Relaxed structures from a DFT study of a regular O atom near the interface of amorphous Al2O3 on amorphous In3GaZn2O8

They can include metastable forms and reference structures, such as a clean host or a free molecule. Learned potentials proposed many of the starting structures, and made any amorphous part.

A reaction's end (Al52Ga10HIn30O158Zn20, charge +1), relaxed in r2SCAN:
271
Lattice="11 0 0 0 11 0 0 0 26.1985" pbc="T T T"
O 7.614 9.484 0.219
O 0.385 10.052 0.212
In 8.255 3.522 0.355
In 2.531 3.894 0.535
Zn 3.895 10.728 0.456
O 5.587 7.189 0.669
Zn 7.326 0.29 0.965
Ga 5.767 5.277 1.041
H 2.769 1.49 1.136
O 5.951 3.151 1.109
O 9.223 5.158 1.056
In 3.497 7.401 1.148
In 9.44 9.062 1.07
O 1.343 7.707 1.173
O 3.88 5.227 1.4
In 0.067 6.043 1.433
Zn 0.038 2.469 1.613
O 9.168 2.208 1.682
O 3.139 2.093 1.824
O 3.287 9.581 1.783
Zn 1.339 9.691 1.971
O 1.028 4.033 2.232
O 5.905 0.048 2.329
O 9.444 7.474 2.418
O 0.869 0.808 2.547
O 8.834 10.55 2.487
In 5.368 2.009 2.711
O 6.511 5.588 2.768
Zn 8.441 5.708 2.752
O 3.97 7.212 3.221
Zn 4.154 5.112 3.424
Ga 10.308 0.107 3.46
Ga 2.304 1.542 3.525
Zn 8.858 2.719 3.52
O 0.573 6.521 3.64
In 4.268 9.412 3.637
O 0.208 9.452 3.613
O 7.167 1.922 3.911
O 9.435 4.481 4.032
O 4.676 3.383 4.052
Ga 10.171 7.714 4.138
O 3.592 0.404 4.207
O 6.149 8.915 4.23
In 7.244 10.69 4.174
In 0.641 4.442 4.303
Zn 2.328 7.088 4.328
O 10.026 1.486 4.584
In 6.378 6.867 4.581
O 2.684 5.245 4.809
O 1.725 2.584 4.903
O 8.514 7.103 5.002
O 2.9 8.735 5.218
Zn 1.123 9.492 5.381
In 6.248 2.872 5.568
O 8.808 10.161 5.565
O 6.796 4.981 5.664
O 10.806 8.104 5.902
O 6.282 0.51 5.965
Zn 4.261 0.558 6.047
In 8.937 4.951 6.077
In 3.002 3.975 6.336
O 0.145 4.86 6.302
O 5.095 6.92 6.266
In 9.148 1.047 6.466
Zn 1.125 1.599 6.544
O 4.44 2.45 6.579
O 8.073 2.941 6.707
In 8.845 8.397 6.853
O 1.103 10.672 6.859
Zn 0.357 6.582 7.085
In 3.866 8.275 7.139
Zn 5.817 5.47 7.316
O 10.554 2.094 7.479
O 9.332 6.397 7.641
O 4.255 10.326 7.587
O 2.081 2.796 7.79
O 1.767 7.774 7.857
O 7.119 8.728 7.962
In 6.404 10.758 7.98
O 4.112 4.741 8.104
Ga 0.904 9.478 8.223
O 8.344 0.541 8.363
In 3.989 2.536 8.707
In 7.762 2.769 8.828
O 10.148 9.134 8.772
O 5.931 1.71 8.885
O 6.792 4.819 8.9
In 0.34 3.022 9.135
O 4.351 8.054 9.24
Zn 8.6 5.595 9.261
O 9.402 3.849 9.71
Zn 2.267 7.517 9.819
O 1.795 9.652 9.837
In 6.546 8.174 9.915
In 3.939 10.115 9.878
O 3.25 1.074 10.002
In 4.804 5.203 10.076
In 9.233 0.067 10.174
O 6.07 10.223 10.164
O 10.841 1.313 10.341
Ga 10.142 8.049 10.337
O 1.823 3.748 10.394
O 8.484 7.205 10.397
O 0.514 6.898 10.594
Zn 1.486 0.437 10.666
O 4.623 3.241 10.712
Zn 5.943 1.613 10.907
O 7.937 1.668 10.86
O 3.193 6.328 11.059
O 6.002 6.506 11.152
O 9.843 9.515 11.508
Ga 2.989 2.764 11.572
In 1.418 5.32 11.84
In 9.189 2.957 11.871
O 3.726 9.548 12.007
Zn 7.862 6.405 12.146
O 2.087 1.305 12.313
In 4.479 7.491 12.306
O 10.824 4.007 12.405
O 7.93 4.548 12.593
O 5.302 1.239 12.681
O 6.243 8.585 12.672
O 2.907 4.105 12.84
Zn 5.511 10.357 12.808
O 9.999 1.397 13.278
Ga 9.919 8.978 13.295
O 8.7 7.578 13.489
Ga 0.815 1.452 13.589
O 0.625 8.401 13.72
In 2.455 9.495 13.651
O 0.894 5.684 13.996
O 3.395 7.556 14.013
Al 10.943 4.241 14.13
Ga 5.887 2.068 14.19
O 5.675 3.913 14.248
Al 7.52 4.234 14.283
O 7.702 2.428 14.441
Zn 3.84 4.501 14.372
In 7.134 8.52 14.58
O 1.31 10.98 14.582
O 0.926 2.904 14.711
O 6.354 10.47 14.672
O 9.411 9.936 14.818
Al 0.754 7.107 14.936
O 9.435 4.514 15.014
In 9.136 1.088 15.203
O 7.278 5.726 15.352
O 3.058 9.414 15.73
O 10.21 7.272 15.85
O 5.249 1.591 15.919
O 4.05 5.793 15.905
Al 8.974 5.986 15.947
Al 3.637 7.662 15.858
O 5.618 7.71 15.944
O 1.917 6.902 16.217
Al 6.147 0.084 16.288
O 3.011 3.546 16.268
Al 9.77 8.976 16.308
Al 1.813 10.556 16.273
Al 5.769 5.88 16.391
Al 1.224 2.663 16.461
O 8.082 8.487 16.626
O 10.389 2.083 16.67
Al 2.382 5.214 16.695
O 7.831 0.418 16.793
O 2.05 1.175 16.891
Al 4.549 2.896 16.94
O 0.285 9.746 16.95
O 0.658 4.321 17.051
O 5.742 4.207 17.219
Al 9.785 3.593 17.402
O 5.497 9.88 17.404
O 8.899 5.182 17.529
Al 6.536 8.306 17.49
O 8.045 2.909 17.835
O 3.855 7.787 17.87
O 6.622 6.438 17.967
Al 7.269 4.485 18.111
O 2.593 10.302 18.242
Al 7.929 1.252 18.346
O 4.218 2.067 18.446
Al 4.087 9.44 18.356
O 2.559 5.328 18.451
Al 2.561 1.179 18.71
Al 0.838 9.65 18.687
O 1.441 2.596 18.864
Al 2.714 6.99 18.953
Al 1.117 4.397 19.085
O 6.479 0.647 19.178
O 10.203 3.52 19.195
O 1.337 8.032 19.175
O 6.816 8.587 19.251
O 10.162 9.123 19.298
O 9.332 0.928 19.386
O 0.05 5.783 19.459
O 0.765 0.221 19.607
Al 10.896 1.887 19.577
Al 7.218 6.859 19.686
O 7.497 4.79 19.87
Al 10.671 7.471 19.919
Al 5.083 1.603 19.959
Al 9.438 5.074 19.957
O 8.928 6.847 20.043
O 4.54 9.42 20.16
Al 6.393 10.058 20.279
Al 9.519 10.402 20.282
O 3.365 0.939 20.408
O 3.434 6.833 20.556
O 1.852 4.351 20.914
O 5.944 6.462 20.886
O 5.913 2.905 20.951
O 7.993 10.222 21.055
O 0.449 1.926 21.325
Al 6.146 4.706 21.31
Al 4.829 7.83 21.303
O 5.59 0.433 21.405
Al 0.966 0.218 21.492
Al 3.799 10.55 21.487
O 9.834 4.663 21.638
Al 2.95 5.544 21.648
O 0.158 7.458 21.637
O 2.095 9.862 21.581
O 10.418 10.452 21.793
O 6.158 8.847 22.023
Al 1.405 3.123 22.098
O 4.375 4.628 22.209
Al 6.517 1.768 22.264
Al 1.711 8.175 22.401
Al 0.116 5.774 22.524
O 3.628 8.272 22.614
Al 7.606 9.573 22.636
O 8.179 2.305 22.688
O 7.179 4.877 22.839
O 1.891 6.326 22.825
O 2.788 2.428 23.025
Al 8.817 4.102 22.977
O 0.653 4.066 23.333
O 3.994 10.929 23.305
O 1.067 0.43 23.534
Al 4.164 3.438 23.501
O 9.005 8.893 23.481
Al 10.466 9.998 23.475
O 7.116 0.081 23.571
O 5.61 2.418 23.682
O 9.821 5.882 23.784
O 0.76 8.804 23.884
Al 2.705 0.898 23.96
Al 8.5 1.427 24.237
Al 6.544 5.777 24.249
O 4.976 6.42 24.164
Al 4.133 7.902 24.239
Al 5.484 10.781 24.27
Al 9.24 7.373 24.426
O 9.846 0.321 24.607
O 9.335 3.368 24.606
O 7.538 7.137 24.846
Al 0.045 3.872 24.943
O 5.355 9.114 24.869
O 3.999 3.396 25.283
Al 0.557 0.613 25.384
O 2.835 8.097 25.404
Al 5.657 2.52 25.589
O 6.617 4.644 25.607
Al 1.025 8.387 25.637
O 2.42 0.632 25.68
O 5.177 0.734 25.728
O 7.464 1.753 25.665
O 10.271 7.738 25.811
O 0.514 2.364 25.859
O 0.957 5.031 25.924
Al 6.552 8.23 25.856

A reaction's end (Al52Ga10HIn30O158Zn20, charge +1), relaxed in HSE06:
271
Lattice="11 0 0 0 11 0 0 0 26.1985" pbc="T T T"
Zn 3.428 10.095 0.017
O 0.471 10.035 0.193
In 8.258 3.514 0.34
O 7.576 9.522 0.296
O 5.48 7.197 0.613
In 2.576 3.653 0.695
O 9.229 5.114 1.035
O 1.315 7.488 0.996
O 6.024 3.245 1.139
Ga 5.742 5.291 1.066
In 9.36 8.956 1.131
Zn 7.587 0.414 1.167
In 3.407 7.288 1.192
O 3.862 5.168 1.425
In 0.125 5.841 1.47
O 9.056 2.077 1.619
Zn 10.994 2.225 1.647
O 3.215 9.461 1.794
O 3.268 2.135 1.985
Zn 1.314 9.87 2.018
O 0.904 3.865 2.288
O 6.038 0.118 2.365
O 9.498 7.378 2.424
O 8.913 10.466 2.54
O 0.841 0.72 2.686
In 5.315 2.032 2.683
O 6.536 5.688 2.743
Zn 8.459 5.662 2.749
O 3.958 7.153 3.228
Ga 2.376 1.51 3.482
Zn 8.863 2.671 3.489
Zn 4.157 5.081 3.455
O 0.615 6.414 3.625
O 0.253 9.343 3.645
In 4.251 9.358 3.609
Ga 10.243 10.936 3.747
O 7.165 1.935 3.932
O 9.423 4.441 4.02
O 4.782 3.425 4.143
Ga 10.244 7.629 4.129
O 3.611 0.307 4.242
O 6.138 8.909 4.208
In 7.211 10.699 4.173
In 0.645 4.326 4.343
Zn 2.347 7.003 4.368
O 10.041 1.523 4.6
In 6.427 6.881 4.595
O 2.672 5.164 4.844
O 1.798 2.505 4.928
O 8.553 7.126 5.004
O 2.944 8.647 5.234
Zn 1.195 9.416 5.409
O 8.966 10.213 5.423
In 6.31 2.888 5.57
O 6.857 4.994 5.668
O 10.852 8.039 5.905
Zn 4.37 0.488 6.032
O 6.415 0.468 6.019
In 8.959 4.949 6.068
In 3.11 3.832 6.271
O 0.104 4.823 6.29
O 5.159 6.91 6.271
In 9.136 1.089 6.472
Zn 1.173 1.542 6.566
O 4.544 2.362 6.615
O 8.09 2.958 6.757
In 8.92 8.383 6.817
O 1.156 10.612 6.868
Zn 0.377 6.526 7.107
In 3.903 8.232 7.134
Zn 5.858 5.443 7.314
O 10.597 2.048 7.485
O 9.355 6.384 7.643
O 4.342 10.262 7.581
O 2.137 2.768 7.796
O 1.795 7.73 7.87
O 7.216 8.734 7.914
In 6.459 10.745 8.026
O 4.17 4.679 8.085
Ga 0.942 9.44 8.238
O 8.389 0.54 8.382
In 4.03 2.496 8.715
O 10.19 9.108 8.772
In 7.779 2.776 8.858
O 6.822 4.817 8.923
O 5.977 1.696 8.953
In 0.366 2.986 9.127
O 4.411 7.99 9.206
Zn 8.643 5.576 9.261
O 9.434 3.824 9.73
Zn 2.243 7.5 9.829
In 6.575 8.102 9.816
O 1.853 9.61 9.838
In 3.995 10.052 9.856
O 3.331 1 9.97
In 4.787 5.218 10.046
O 6.113 10.122 10.149
In 9.274 0.101 10.197
O 10.923 1.264 10.314
Ga 10.127 8.058 10.342
O 1.777 3.789 10.407
O 8.486 7.188 10.403
O 0.493 6.911 10.637
Zn 1.583 0.429 10.659
O 4.586 3.265 10.718
Zn 5.95 1.663 10.946
O 7.975 1.685 10.892
O 3.186 6.331 11.056
O 5.987 6.512 11.133
O 9.823 9.52 11.514
Ga 2.956 2.861 11.586
In 9.184 2.996 11.91
In 1.376 5.354 11.864
O 3.732 9.539 12.014
Zn 7.828 6.444 12.169
O 2.111 1.377 12.297
In 4.473 7.485 12.295
O 10.816 4.017 12.461
O 5.362 1.222 12.702
O 7.95 4.583 12.657
O 6.212 8.54 12.751
Zn 5.517 10.333 12.817
O 2.887 4.181 12.857
O 10.029 1.428 13.303
Ga 9.913 8.992 13.305
O 8.69 7.609 13.518
Ga 0.849 1.482 13.589
O 0.617 8.421 13.747
In 2.465 9.467 13.658
O 0.854 5.71 14.013
O 3.4 7.553 14.013
Ga 5.913 2.048 14.216
Al 10.944 4.249 14.184
O 5.671 3.892 14.274
Al 7.498 4.235 14.321
Zn 3.842 4.495 14.395
O 7.718 2.438 14.461
In 7.127 8.538 14.61
O 1.366 10.995 14.551
O 0.94 2.913 14.741
O 6.359 10.485 14.693
O 9.421 9.965 14.826
Al 0.738 7.126 14.958
O 9.463 4.496 15.133
In 9.161 1.11 15.211
O 7.281 5.719 15.388
O 3.062 9.412 15.736
O 5.263 1.602 15.943
O 4.049 5.805 15.919
O 10.2 7.293 15.874
Al 3.631 7.662 15.856
Al 8.968 6.011 15.985
O 5.617 7.715 15.962
O 1.916 6.91 16.22
Al 6.161 0.097 16.306
O 3.018 3.566 16.279
Al 9.763 9.001 16.308
Al 1.822 10.568 16.253
Al 5.762 5.896 16.414
Al 1.227 2.679 16.498
O 8.075 8.507 16.631
O 10.393 2.1 16.695
Al 2.385 5.231 16.707
O 7.844 0.443 16.79
O 2.057 1.182 16.879
Al 4.554 2.916 16.945
O 0.29 9.765 16.928
O 0.662 4.353 17.044
O 5.736 4.229 17.241
Al 9.78 3.645 17.353
O 5.499 9.89 17.411
Al 6.53 8.315 17.496
O 8.897 5.233 17.579
O 8.046 2.954 17.809
O 3.842 7.792 17.878
O 6.615 6.459 17.979
Al 7.267 4.518 18.122
O 2.585 10.316 18.234
Al 7.927 1.301 18.323
Al 4.071 9.448 18.33
O 4.2 2.094 18.441
O 2.543 5.351 18.461
Al 2.552 1.194 18.696
Al 0.828 9.673 18.663
O 1.431 2.619 18.82
Al 2.692 7.011 18.96
O 6.467 0.695 19.139
Al 1.086 4.424 19.065
O 10.203 3.554 19.166
O 1.322 8.063 19.175
O 6.801 8.607 19.252
O 10.142 9.146 19.257
O 9.312 0.951 19.368
O 0.034 5.819 19.442
Al 10.876 1.911 19.523
O 0.751 0.249 19.566
Al 7.206 6.88 19.694
Al 5.068 1.638 19.942
O 7.483 4.822 19.879
Al 9.427 5.105 19.933
Al 10.651 7.498 19.902
O 8.915 6.877 20.04
O 4.53 9.443 20.138
Al 6.365 10.108 20.224
Al 9.471 10.411 20.24
O 3.36 0.959 20.387
O 3.404 6.859 20.571
O 5.888 2.951 20.93
O 1.813 4.39 20.909
O 5.919 6.491 20.881
O 7.948 10.239 21.026
O 0.418 1.951 21.274
Al 6.13 4.742 21.313
Al 4.803 7.853 21.303
Al 0.91 0.237 21.444
O 5.595 0.474 21.367
Al 3.785 10.561 21.442
O 9.825 4.693 21.62
O 0.134 7.488 21.62
O 2.066 9.908 21.558
Al 2.913 5.569 21.661
O 10.375 10.449 21.74
Al 1.33 3.167 22.068
O 6.092 8.872 22.058
Al 6.509 1.826 22.23
O 4.343 4.661 22.23
Al 1.674 8.206 22.376
Al 0.069 5.814 22.521
O 3.575 8.336 22.591
Al 7.535 9.622 22.61
O 8.158 2.363 22.686
O 7.154 4.929 22.84
O 1.846 6.359 22.831
O 2.73 2.473 22.98
Al 8.821 4.189 23.002
O 3.996 10.977 23.248
O 0.598 4.08 23.341
O 0.995 0.454 23.443
O 8.925 8.903 23.419
Al 10.389 9.977 23.416
Al 4.117 3.447 23.494
O 7.083 0.125 23.562
O 5.565 2.421 23.64
O 9.721 5.931 23.735
Al 2.633 0.902 23.785
O 0.712 8.823 23.86
O 4.952 6.554 24.104
Al 8.491 1.469 24.217
Al 6.483 5.84 24.233
Al 4.125 8.026 24.206
Al 5.457 10.959 24.269
Al 9.143 7.415 24.402
O 9.809 0.297 24.562
O 9.353 3.366 24.611
O 7.457 7.198 24.878
Al 0.1 3.735 24.971
O 5.269 9.293 24.956
Al 0.548 0.536 25.309
O 3.997 3.436 25.272
O 2.838 8.328 25.395
O 2.466 0.584 25.493
O 6.536 4.633 25.533
O 7.4 1.808 25.598
Al 5.72 2.747 25.558
Al 0.933 8.379 25.625
O 5.013 0.945 25.741
H 4.053 1.135 25.828
O 10.171 7.833 25.754
O 0.467 2.214 25.876
Al 6.482 8.312 25.904
O 1.037 4.809 25.992

A reaction's end (Al52Ga10HIn30O158Zn20, charge +1), relaxed in HSE06:
271
Lattice="11 0 0 0 11 0 0 0 26.1985" pbc="T T T"
O 7.621 9.484 0.219
O 0.384 10.042 0.204
In 8.249 3.523 0.345
Zn 3.861 10.677 0.395
In 2.56 3.891 0.547
O 5.576 7.23 0.659
Zn 7.373 0.288 0.989
Ga 5.782 5.331 1.036
O 5.97 3.143 1.08
O 9.256 5.12 1.076
In 3.49 7.404 1.14
O 1.339 7.68 1.145
In 9.432 9.033 1.063
H 2.788 1.483 1.151
O 3.9 5.233 1.389
In 0.085 6.013 1.429
Zn 0.04 2.454 1.597
O 9.16 2.211 1.673
O 3.148 2.088 1.832
O 3.29 9.573 1.783
Zn 1.339 9.688 1.959
O 1.04 4.017 2.233
O 5.949 0.071 2.35
O 9.47 7.46 2.404
O 8.856 10.524 2.483
O 0.874 0.803 2.555
In 5.42 2.023 2.692
O 6.522 5.624 2.762
Zn 8.46 5.693 2.755
O 3.95 7.206 3.201
Zn 4.159 5.094 3.419
Ga 10.318 0.088 3.458
Ga 2.317 1.526 3.529
Zn 8.878 2.691 3.523
O 0.581 6.497 3.63
O 0.223 9.44 3.613
In 4.248 9.386 3.642
O 7.179 1.92 3.935
O 4.705 3.363 4.034
O 9.444 4.46 4.041
Ga 10.188 7.7 4.122
O 3.563 0.357 4.228
O 6.132 8.917 4.219
In 7.235 10.686 4.189
In 0.649 4.428 4.299
Zn 2.336 7.053 4.329
O 10.025 1.45 4.595
In 6.402 6.878 4.589
O 2.699 5.211 4.819
O 1.731 2.57 4.902
O 8.519 7.108 4.981
O 2.9 8.699 5.223
Zn 1.133 9.475 5.39
In 6.252 2.87 5.567
O 8.787 10.165 5.584
O 6.809 4.973 5.657
O 10.799 8.094 5.888
Zn 4.286 0.547 6.045
O 6.298 0.513 5.985
In 8.944 4.927 6.069
In 2.99 3.95 6.35
O 0.146 4.86 6.282
O 5.117 6.923 6.258
In 9.137 1.045 6.48
Zn 1.117 1.587 6.552
O 4.447 2.449 6.579
O 8.062 2.935 6.722
In 8.852 8.386 6.832
O 1.104 10.657 6.866
Zn 0.342 6.578 7.078
In 3.87 8.259 7.128
Zn 5.816 5.454 7.304
O 10.544 2.11 7.464
O 9.314 6.376 7.618
O 4.288 10.294 7.574
O 2.084 2.78 7.807
O 1.765 7.764 7.849
O 7.14 8.727 7.936
In 6.419 10.752 7.989
O 4.112 4.723 8.098
Ga 0.905 9.466 8.228
O 8.347 0.547 8.39
In 3.996 2.512 8.703
In 7.754 2.77 8.834
O 10.156 9.106 8.763
O 5.939 1.708 8.913
O 6.78 4.814 8.903
In 0.32 2.998 9.14
O 4.359 8.026 9.208
Zn 8.594 5.585 9.252
O 9.391 3.833 9.717
Zn 2.231 7.518 9.816
In 6.534 8.135 9.847
O 1.814 9.63 9.829
In 3.957 10.078 9.861
O 3.289 1.026 9.966
In 4.769 5.216 10.059
O 6.075 10.163 10.148
In 9.226 0.097 10.207
O 10.878 1.263 10.292
Ga 10.11 8.06 10.337
O 1.763 3.784 10.398
O 8.463 7.197 10.392
O 0.481 6.915 10.618
Zn 1.538 0.436 10.656
O 4.57 3.259 10.703
Zn 5.923 1.645 10.924
O 7.941 1.689 10.885
O 3.169 6.34 11.049
O 5.966 6.522 11.125
O 9.806 9.52 11.512
Ga 2.939 2.848 11.578
In 1.371 5.354 11.848
In 9.152 2.993 11.909
O 3.711 9.543 12.016
Zn 7.819 6.445 12.16
O 2.081 1.369 12.29
In 4.453 7.489 12.298
O 10.803 4.008 12.425
O 7.914 4.581 12.626
O 5.343 1.224 12.697
O 6.199 8.544 12.74
O 2.886 4.176 12.843
Zn 5.504 10.337 12.825
O 10.011 1.421 13.295
Ga 9.904 8.991 13.306
O 8.676 7.611 13.506
Ga 0.829 1.47 13.59
O 0.609 8.416 13.742
In 2.453 9.465 13.667
O 0.845 5.707 13.984
O 3.392 7.546 14.019
Al 10.934 4.245 14.147
Ga 5.902 2.053 14.21
O 5.668 3.895 14.269
Al 7.505 4.238 14.307
O 7.711 2.435 14.443
Zn 3.838 4.489 14.389
In 7.114 8.523 14.61
O 1.357 10.995 14.564
O 0.936 2.918 14.721
O 6.36 10.475 14.693
O 9.425 9.961 14.829
Al 0.736 7.113 14.948
O 9.435 4.512 15.045
In 9.142 1.103 15.21
O 7.275 5.718 15.382
O 3.049 9.4 15.737
O 5.261 1.591 15.937
O 4.049 5.792 15.924
O 10.195 7.279 15.863
Al 3.627 7.651 15.864
Al 8.971 5.984 15.966
O 5.616 7.703 15.966
O 1.91 6.885 16.213
Al 6.159 0.086 16.308
O 3.019 3.547 16.276
Al 9.764 8.988 16.308
Al 1.816 10.559 16.267
Al 5.765 5.881 16.416
Al 1.223 2.667 16.473
O 8.075 8.507 16.631
O 10.388 2.095 16.669
Al 2.385 5.211 16.711
O 7.839 0.438 16.799
O 2.046 1.176 16.892
O 0.289 9.749 16.944
Al 4.555 2.897 16.952
O 0.665 4.324 17.058
O 5.744 4.209 17.24
Al 9.789 3.601 17.407
O 5.501 9.878 17.414
Al 6.536 8.303 17.502
O 8.906 5.189 17.551
O 8.053 2.922 17.846
O 3.845 7.786 17.875
O 6.628 6.438 17.979
Al 7.275 4.494 18.123
O 2.594 10.305 18.238
Al 7.934 1.265 18.352
Al 4.084 9.438 18.352
O 4.217 2.067 18.452
O 2.554 5.331 18.463
Al 2.562 1.179 18.71
Al 0.841 9.652 18.679
O 1.443 2.597 18.858
Al 2.709 6.991 18.961
Al 1.111 4.398 19.088
O 6.482 0.657 19.176
O 10.215 3.526 19.198
O 1.336 8.037 19.175
O 6.806 8.579 19.259
O 10.166 9.126 19.289
O 9.341 0.935 19.381
O 0.052 5.788 19.463
O 0.769 0.223 19.599
Al 10.904 1.89 19.575
Al 7.219 6.855 19.698
O 7.496 4.8 19.881
Al 10.672 7.475 19.917
Al 5.084 1.604 19.962
Al 9.441 5.082 19.954
O 8.931 6.852 20.039
O 4.537 9.424 20.155
Al 6.389 10.059 20.277
Al 9.526 10.407 20.269
O 3.366 0.939 20.405
O 3.438 6.832 20.558
O 1.852 4.354 20.919
O 5.946 6.464 20.901
O 5.911 2.91 20.958
O 7.997 10.227 21.035
O 0.463 1.925 21.317
Al 6.146 4.71 21.326
Al 4.83 7.836 21.298
O 5.593 0.44 21.399
Al 0.972 0.217 21.481
Al 3.799 10.551 21.477
O 9.831 4.668 21.633
O 0.162 7.459 21.632
O 2.098 9.861 21.576
Al 2.95 5.546 21.652
O 10.422 10.457 21.777
O 6.156 8.867 22.005
Al 1.402 3.129 22.098
O 4.372 4.63 22.224
Al 6.522 1.774 22.264
Al 1.711 8.174 22.394
Al 0.111 5.777 22.515
O 3.628 8.27 22.609
Al 7.608 9.587 22.616
O 8.177 2.323 22.693
O 1.885 6.328 22.821
O 7.173 4.883 22.855
O 2.781 2.438 23.033
Al 8.824 4.13 22.989
O 0.639 4.068 23.329
O 3.991 10.937 23.288
O 1.065 0.427 23.516
Al 4.168 3.433 23.508
O 9.005 8.904 23.454
Al 10.468 10.001 23.456
O 7.118 0.091 23.55
O 5.606 2.404 23.685
O 9.8 5.894 23.758
Al 2.698 0.898 23.943
O 0.758 8.806 23.873
Al 8.503 1.436 24.228
O 4.976 6.434 24.175
Al 4.133 7.913 24.235
Al 5.485 10.796 24.243
Al 6.545 5.798 24.257
Al 9.236 7.389 24.401
O 9.846 0.321 24.584
O 9.339 3.377 24.61
O 7.534 7.173 24.821
O 5.353 9.132 24.849
Al 0.057 3.841 24.944
O 4.01 3.384 25.288
Al 0.554 0.595 25.366
O 2.84 8.125 25.403
Al 5.648 2.475 25.592
O 6.655 4.715 25.644
Al 1.016 8.389 25.626
O 2.412 0.622 25.657
O 5.168 0.712 25.719
O 7.466 1.75 25.652
O 0.5 2.333 25.849
O 10.263 7.747 25.786
Al 6.547 8.253 25.838
O 0.976 4.986 25.929
